Relaxed structures: Ama2 Sr2GeSe4(100) on P42/nmc HfO2(001)

2 cells of Sr2GeSe4(100) on 6 of HfO2(001), with [001] along [100]; the film is strained by +1.3% and −4.2% in the plane and +2.1% along its normal. The learned potential PET-MAD placed the film on the substrate, for up to three pairs of terminations. DFT then relaxed up to 6 Å on each side of the interface, with the rest of the substrate held and the rest of the film rigid, and the same atoms of each slab alone.

The strained slab of Ama2 Sr2GeSe4(100) alone (8 Ge, 32 Se and 16 Sr atoms), relaxed in r2SCAN+rVV10:
56
Lattice="7.1284 0 0 0 10.6927 0 0 0 33.6" pbc="T T F"
Sr 6.798 7.165 6.739
Se 5.807 10.042 7.036
Se 1.773 4.963 7.096
Se 4.409 2.757 8.595
Se 1.669 1.084 8.851
Ge 3.314 4.801 8.892
Se 5.011 6.469 9.008
Se 1.135 8.041 9.044
Ge 0.006 10.147 8.997
Sr 3.706 9.422 9.146
Sr 7.123 3.663 9.302
Se 2.211 4.864 10.996
Se 5.862 10.314 11.011
Sr 3.387 1.909 11.472
Sr 6.861 7.198 11.564
Se 5.769 4.161 12.193
Se 2.204 9.507 12.193
Se 4.572 0.998 14.171
Se 1.638 2.605 14.168
Ge 7.071 4.22 14.171
Sr 3.662 5.156 14.172
Se 1.007 6.345 14.171
Se 5.202 7.951 14.168
Ge 3.507 9.566 14.171
Sr 0.098 10.502 14.172
Se 5.769 4.165 16.15
Se 2.205 9.511 16.15
Sr 3.298 1.848 16.797
Sr 6.862 7.194 16.797
Se 2.203 4.871 17.445
Se 5.767 10.217 17.445
Se 1.626 1.115 19.428
Se 4.553 2.712 19.426
Sr 0.084 3.908 19.429
Ge 3.488 4.838 19.429
Se 5.19 6.461 19.428
Se 0.988 8.058 19.426
Sr 3.648 9.254 19.429
Ge 7.052 10.185 19.429
Se 2.202 4.871 21.411
Se 5.766 10.217 21.411
Sr 3.285 1.843 22.035
Sr 6.946 7.137 22.122
Se 5.78 4.187 22.606
Se 2.298 9.423 22.595
Sr 3.557 5.398 24.283
Sr 0.135 10.309 24.454
Se 4.696 0.995 24.552
Se 1.437 2.584 24.599
Ge 3.564 9.588 24.608
Ge 6.879 4.249 24.708
Se 5.221 7.965 24.742
Se 0.847 6.291 24.996
Se 5.342 4.106 26.503
Se 2.243 9.707 26.569
Sr 3.238 1.906 26.843
